Relaxed surfaces of La4Ti9Si4O30 (C2/m)

Miller indices refer to the conventional cell with roughly a = 13.7 Å, b = 5.8 Å, c = 15.3 Å, beta = 111.1°. A slab's termination, or an adsorbate's site, needn't be the most stable one. Unless it was free, the lattice is the bulk crystal's, which may come from another functional.

A (10-1) slab (8 La, 60 O, 8 Si and 18 Ti atoms), relaxed in RPBE:
94
Lattice="5.8024 0 0 0 16.6308 0 0 0 27.8713" pbc="T T F"
O 1.347 13.632 7.972
O 4.355 13.579 7.961
O 2.508 0.039 8.359
Si 5.644 3.097 8.542
La 0.291 15.986 8.521
Ti 2.855 12.831 8.796
Ti 5.752 12.658 8.896
O 1.379 11.35 9.149
O 4.282 11.375 9.207
O 5.734 1.591 9.323
O 5.664 8.735 9.338
O 2.832 8.941 9.264
O 1.21 4.04 9.411
O 4.356 3.984 9.451
Si 2.86 0.252 9.931
La 5.39 6.233 10.096
Ti 1.326 9.641 10.134
Ti 4.219 9.721 10.179
Ti 2.695 3.701 10.415
O 2.862 13.691 10.411
O -0.001 13.808 10.361
O 2.901 1.807 10.502
O 4.256 16.136 10.453
O 1.516 16.165 10.661
O 2.983 5.649 10.875
O 1.378 7.804 11.299
O 2.821 10.347 11.433
O 4.135 7.864 11.541
O 5.771 10.226 11.525
Ti 4.312 14.306 11.712
La 5.71 1.102 11.8
Si 2.738 7.007 11.75
Ti 1.445 14.325 11.763
O 1.482 3.398 12.225
O 5.716 5.672 12.297
O 4.345 12.577 12.542
O 4.622 3.211 12.605
O 1.46 12.589 12.59
O 5.769 15.228 12.688
Si 0.137 4.164 12.845
O 2.911 15.047 12.841
Ti 2.89 11.275 13.06
Ti 5.801 11.424 13.248
O 2.467 6.666 13.338
La 5.8 8.202 13.444
O 4.351 0.643 13.899
O 1.456 0.682 13.891
O 1.459 10.158 13.923
O 4.367 10.198 13.915
La 2.918 2.639 14.37
O 0.448 4.175 14.475
Ti 2.918 16.047 14.567
Ti 0.025 16.197 14.753
Si 2.778 6.677 14.968
O 0.005 12.425 14.973
O 2.95 12.244 15.126
O 4.096 7.63 15.207
O 1.456 14.882 15.224
O 4.373 14.894 15.271
O 3.001 5.169 15.516
O 1.433 7.443 15.587
La 3.008 9.739 16.014
Si 0.177 3.833 16.063
Ti 1.471 13.147 16.051
Ti 4.406 13.166 16.102
O 2.946 0.614 16.288
O 4.583 2.976 16.272
O 0.095 0.493 16.381
O 1.537 3.036 16.513
O 5.735 5.191 16.939
O 1.4 11.306 17.153
O 0.016 9.033 17.311
Ti 0.222 7.139 17.399
O 4.462 11.336 17.361
O 0.054 13.78 17.403
O 2.916 13.664 17.452
Ti 4.5 1.12 17.635
Ti 1.59 1.199 17.679
La 3.328 4.608 17.717
Si 0.056 10.589 17.883
O 1.706 6.8 18.402
O 4.363 6.857 18.362
O 0.084 1.9 18.549
O 3.054 2.105 18.475
O 2.984 9.25 18.49
O 4.436 16.097 18.606
O 1.537 16.122 18.665
Ti 2.967 14.814 18.918
Ti 0.061 14.641 19.018
Si 3.076 7.744 19.271
La 2.625 11.485 19.293
O 0.408 10.802 19.455
O 1.568 13.84 19.842
O 4.363 13.893 19.853

A (10-1) slab with H added as an adsorbate (1 H, 8 La, 60 O, 8 Si and 18 Ti atoms, net moment 0.9 μB), relaxed in RPBE with the first 69 atoms held:
95
Lattice="5.8024 0 0 0 16.6308 0 0 0 27.8713" pbc="T T F"
O 1.349 13.633 6.722
O 4.356 13.579 6.711
O 2.51 0.04 7.109
Si 5.646 3.098 7.293
La 0.292 15.987 7.271
Ti 2.856 12.831 7.546
Ti 5.753 12.659 7.646
O 1.38 11.35 7.898
O 2.834 8.941 8.014
O 4.284 11.375 7.957
O 5.736 1.592 8.073
O 5.666 8.737 8.088
O 1.212 4.041 8.161
O 4.357 3.985 8.201
Si 2.861 0.253 8.681
La 5.391 6.235 8.847
Ti 1.332 9.641 8.881
Ti 4.224 9.723 8.931
O 0 13.809 9.111
Ti 2.696 3.702 9.165
O 2.862 13.692 9.16
O 4.258 16.136 9.203
O 2.903 1.808 9.252
O 1.517 16.166 9.411
O 2.983 5.65 9.625
O 1.379 7.805 10.049
O 2.821 10.348 10.181
O 4.136 7.865 10.291
O 5.769 10.227 10.274
Si 2.739 7.008 10.501
Ti 1.447 14.326 10.514
Ti 4.313 14.307 10.462
La 5.711 1.102 10.55
O 1.481 3.397 10.975
O 5.717 5.672 11.048
O 1.459 12.59 11.339
O 4.345 12.577 11.292
O 4.621 3.212 11.355
O 5.769 15.227 11.438
Si 0.138 4.164 11.595
O 2.911 15.047 11.591
Ti 2.889 11.274 11.811
Ti 5.799 11.425 11.994
O 2.467 6.667 12.088
La 5.801 8.202 12.194
O 4.352 0.643 12.649
O 1.457 0.683 12.641
O 1.459 10.158 12.672
O 4.366 10.198 12.665
La 2.917 2.639 13.12
O 0.45 4.172 13.225
Ti 2.919 16.047 13.319
Ti 0.027 16.197 13.503
Si 2.779 6.677 13.719
O 0.005 12.424 13.722
O 2.949 12.244 13.876
O 4.097 7.629 13.958
O 1.457 14.882 13.974
O 4.373 14.894 14.021
O 3.001 5.168 14.266
O 1.435 7.444 14.338
Si 0.177 3.832 14.813
La 3.008 9.738 14.763
Ti 1.469 13.146 14.8
Ti 4.405 13.165 14.852
O 2.949 0.614 15.039
O 4.582 2.976 15.022
O 0.095 0.492 15.132
O 1.537 3.036 15.264
O 5.724 5.17 15.721
O 1.381 11.272 15.899
Ti 0.197 7.128 16.1
O 5.752 9.021 16.066
O 4.434 11.319 16.131
O 2.904 13.644 16.215
O 0.05 13.76 16.156
Ti 4.483 1.102 16.372
Ti 1.565 1.181 16.442
La 3.302 4.519 16.461
Si 0.034 10.575 16.644
O 3.044 2.102 17.228
O 1.745 6.726 17.182
O 4.32 6.802 17.206
O 0.071 1.898 17.298
O 2.944 9.208 17.283
O 1.515 16.119 17.432
O 4.435 16.092 17.36
Ti 2.964 14.827 17.669
Si 3.014 7.664 17.783
Ti 0.045 14.632 17.772
La 2.589 11.607 18.015
O 0.399 10.792 18.212
O 1.556 13.816 18.6
O 4.342 13.881 18.62
H 2.987 7.572 19.275

A (10-1) slab with C added as an adsorbate (1 C, 8 La, 60 O, 8 Si and 18 Ti atoms, net moment 0.1 μB), relaxed in RPBE with the first 69 atoms held:
95
Lattice="5.8024 0 0 0 16.6308 0 0 0 27.8713" pbc="T T F"
O 1.349 13.633 6.722
O 4.356 13.579 6.711
O 2.51 0.04 7.109
Si 5.646 3.098 7.293
La 0.292 15.987 7.271
Ti 2.856 12.831 7.546
Ti 5.753 12.659 7.646
O 1.38 11.35 7.898
O 2.834 8.941 8.014
O 4.284 11.375 7.957
O 5.736 1.592 8.073
O 5.666 8.737 8.088
O 1.212 4.041 8.161
O 4.357 3.985 8.201
Si 2.861 0.253 8.681
La 5.391 6.235 8.847
Ti 1.332 9.641 8.881
Ti 4.224 9.723 8.931
O 0 13.809 9.111
Ti 2.696 3.702 9.165
O 2.862 13.692 9.16
O 4.258 16.136 9.203
O 2.903 1.808 9.252
O 1.517 16.166 9.411
O 2.983 5.65 9.625
O 1.379 7.805 10.049
O 2.821 10.348 10.181
O 4.136 7.865 10.291
O 5.769 10.227 10.274
Si 2.739 7.008 10.501
Ti 1.447 14.326 10.514
Ti 4.313 14.307 10.462
La 5.711 1.102 10.55
O 1.481 3.397 10.975
O 5.717 5.672 11.048
O 1.459 12.59 11.339
O 4.345 12.577 11.292
O 4.621 3.212 11.355
O 5.769 15.227 11.438
Si 0.138 4.164 11.595
O 2.911 15.047 11.591
Ti 2.889 11.274 11.811
Ti 5.799 11.425 11.994
O 2.467 6.667 12.088
La 5.801 8.202 12.194
O 4.352 0.643 12.649
O 1.457 0.683 12.641
O 1.459 10.158 12.672
O 4.366 10.198 12.665
La 2.917 2.639 13.12
O 0.45 4.172 13.225
Ti 2.919 16.047 13.319
Ti 0.027 16.197 13.503
Si 2.779 6.677 13.719
O 0.005 12.424 13.722
O 2.949 12.244 13.876
O 4.097 7.629 13.958
O 1.457 14.882 13.974
O 4.373 14.894 14.021
O 3.001 5.168 14.266
O 1.435 7.444 14.338
Si 0.177 3.832 14.813
La 3.008 9.738 14.763
Ti 1.469 13.146 14.8
Ti 4.405 13.165 14.852
O 2.949 0.614 15.039
O 4.582 2.976 15.022
O 0.095 0.492 15.132
O 1.537 3.036 15.264
O 5.642 5.188 15.678
O 1.416 11.225 15.884
O 5.581 9.082 16.08
Ti 0.385 7.19 16.234
O 4.428 11.373 16.187
O 2.895 13.704 16.197
O 0.065 13.764 16.162
Ti 4.487 1.127 16.357
Ti 1.569 1.24 16.422
La 3.435 4.538 16.503
Si 0.045 10.61 16.676
O 1.814 6.149 17.081
O 3.052 2.084 17.235
O 0.065 1.922 17.288
C 1.903 7.523 17.409
O 4.439 16.11 17.355
O 1.51 16.151 17.395
O 4.637 6.947 17.556
Ti 2.942 14.885 17.637
Si 3.522 8.109 17.842
Ti 0.036 14.651 17.771
La 2.668 11.67 18.148
O 0.527 10.87 18.208
O 3.655 9.553 18.503
O 1.557 13.927 18.631
O 4.329 13.906 18.59

A (10-1) slab (8 La, 60 O, 8 Si and 18 Ti atoms, net moment 0.1 μB), relaxed in RPBE with the first 69 atoms held:
94
Lattice="5.8024 0 0 0 16.6308 0 0 0 27.8713" pbc="T T F"
O 1.349 13.633 6.722
O 4.356 13.579 6.711
O 2.51 0.04 7.109
Si 5.646 3.098 7.293
La 0.292 15.987 7.271
Ti 2.856 12.831 7.546
Ti 5.753 12.659 7.646
O 1.38 11.35 7.898
O 2.834 8.941 8.014
O 4.284 11.375 7.957
O 5.736 1.592 8.073
O 5.666 8.737 8.088
O 1.212 4.041 8.161
O 4.357 3.985 8.201
Si 2.861 0.253 8.681
La 5.391 6.235 8.847
Ti 1.332 9.641 8.881
Ti 4.224 9.723 8.931
O 0 13.809 9.111
Ti 2.696 3.702 9.165
O 2.862 13.692 9.16
O 4.258 16.136 9.203
O 2.903 1.808 9.252
O 1.517 16.166 9.411
O 2.983 5.65 9.625
O 1.379 7.805 10.049
O 2.821 10.348 10.181
O 4.136 7.865 10.291
O 5.769 10.227 10.274
Si 2.739 7.008 10.501
Ti 1.447 14.326 10.514
Ti 4.313 14.307 10.462
La 5.711 1.102 10.55
O 1.481 3.397 10.975
O 5.717 5.672 11.048
O 1.459 12.59 11.339
O 4.345 12.577 11.292
O 4.621 3.212 11.355
O 5.769 15.227 11.438
Si 0.138 4.164 11.595
O 2.911 15.047 11.591
Ti 2.889 11.274 11.811
Ti 5.799 11.425 11.994
O 2.467 6.667 12.088
La 5.801 8.202 12.194
O 4.352 0.643 12.649
O 1.457 0.683 12.641
O 1.459 10.158 12.672
O 4.366 10.198 12.665
La 2.917 2.639 13.12
O 0.45 4.172 13.225
Ti 2.919 16.047 13.319
Ti 0.027 16.197 13.503
Si 2.779 6.677 13.719
O 0.005 12.424 13.722
O 2.949 12.244 13.876
O 4.097 7.629 13.958
O 1.457 14.882 13.974
O 4.373 14.894 14.021
O 3.001 5.168 14.266
O 1.435 7.444 14.338
Si 0.177 3.832 14.813
La 3.008 9.738 14.763
Ti 1.469 13.146 14.8
Ti 4.405 13.165 14.852
O 2.949 0.614 15.039
O 4.582 2.976 15.022
O 0.095 0.492 15.132
O 1.537 3.036 15.264
O 5.749 5.182 15.724
O 1.411 11.226 15.967
O 5.777 8.98 16.082
Ti 0.204 7.124 16.179
O 4.417 11.233 16.227
O 0.05 13.724 16.161
O 2.925 13.694 16.16
Ti 4.475 1.057 16.399
Ti 1.564 1.148 16.452
La 3.303 4.511 16.456
Si 0.058 10.545 16.675
O 3.049 2.095 17.224
O 1.684 6.915 17.242
O 4.317 6.88 17.166
O 0.076 1.866 17.305
Si 3.054 8.059 17.42
O 1.548 16.086 17.405
O 4.426 16.063 17.354
Ti 2.963 14.706 17.697
Ti 0.071 14.612 17.772
O 0.4 10.635 18.263
La 2.66 11.004 18.297
O 1.556 13.823 18.609
O 4.393 13.882 18.629
O 3.066 8.829 18.872
